Relaxed crystal structures

Cu2ZnGeS4 (Pmn21), relaxed in PBE:
{"group": "Pmn2_1", "cell": {"a": 7.504, "b": 6.546, "c": 6.227}, "sites": [["Zn", "2a", 0, 0.1563, 0], ["Cu", "4b", 0.249, 0.3295, 0.4928], ["Ge", "2a", 0, 0.8331, 0.4999], ["S", "2a", 0, 0.1612, 0.6193], ["S", "2a", 0, 0.8212, 0.133], ["S", "4b", 0.2445, 0.6613, 0.6243]]}

Cu2BeSiS4 (Pmn21), relaxed in PBE:
{"group": "Pmn2_1", "cell": {"a": 7.063, "b": 6.381, "c": 6.007}, "sites": [["Be", "2a", 0, 0.153, 0], ["Cu", "4b", 0.2493, 0.3296, 0.4853], ["Si", "2a", 0, 0.8428, 0.4982], ["S", "2a", 0, 0.1503, 0.6437], ["S", "2a", 0, 0.8514, 0.1373], ["S", "4b", 0.2524, 0.6738, 0.6065]]}

CuBe2BS4 (Pmn21), relaxed in PBE:
{"group": "Pmn2_1", "cell": {"a": 6.956, "b": 5.852, "c": 5.673}, "sites": [["Cu", "2a", 0, 0.159, 0], ["Be", "4b", 0.2489, 0.3271, 0.5056], ["B", "2a", 0, 0.8174, 0.5076], ["S", "2a", 0, 0.1374, 0.6033], ["S", "2a", 0, 0.8013, 0.1623], ["S", "4b", 0.2255, 0.6657, 0.6308]]}

Be2NiSiS4 (Pmn21), relaxed in PBE:
{"group": "Pmn2_1", "cell": {"a": 7.031, "b": 6.024, "c": 5.836}, "sites": [["Ni", "2a", 0, 0.1566, 0], ["Be", "4b", 0.2504, 0.3339, 0.5123], ["Si", "2a", 0, 0.8238, 0.5154], ["S", "2a", 0, 0.1689, 0.6299], ["S", "2a", 0, 0.8175, 0.138], ["S", "4b", 0.2536, 0.6617, 0.6458]]}

CuBe2GaS4 (Pmn21), relaxed in PBE:
{"group": "Pmn2_1", "cell": {"a": 7.188, "b": 6.245, "c": 5.952}, "sites": [["Cu", "2a", 0, 0.1648, 0], ["Be", "4b", 0.2506, 0.3397, 0.509], ["Ga", "2a", 0, 0.8266, 0.5078], ["S", "2a", 0, 0.1811, 0.6176], ["S", "2a", 0, 0.8143, 0.1186], ["S", "4b", 0.253, 0.6494, 0.6509]]}

Cu2AlBS4 (Pmn21), relaxed in PBE:
{"group": "Pmn2_1", "cell": {"a": 7.002, "b": 6.31, "c": 5.957}, "sites": [["Al", "2a", 0, 0.1423, 0], ["Cu", "4b", 0.2453, 0.3252, 0.4848], ["B", "2a", 0, 0.8307, 0.4992], ["S", "2a", 0, 0.1161, 0.6147], ["S", "2a", 0, 0.8231, 0.1716], ["S", "4b", 0.2258, 0.6742, 0.6047]]}

Cu2B2SeS3 (Pmn21), relaxed in PBE:
{"group": "Pmn2_1", "cell": {"a": 6.533, "b": 6.343, "c": 5.791}, "sites": [["B", "2a", 0, 0.1436, 0.0218], ["Cu", "4b", 0.2753, 0.3503, 0.4869], ["B", "2a", 0, 0.8536, 0.5], ["Se", "2a", 0, 0.1427, 0.6564], ["S", "2a", 0, 0.8733, 0.1653], ["S", "4b", 0.2494, 0.6923, 0.6022]]}
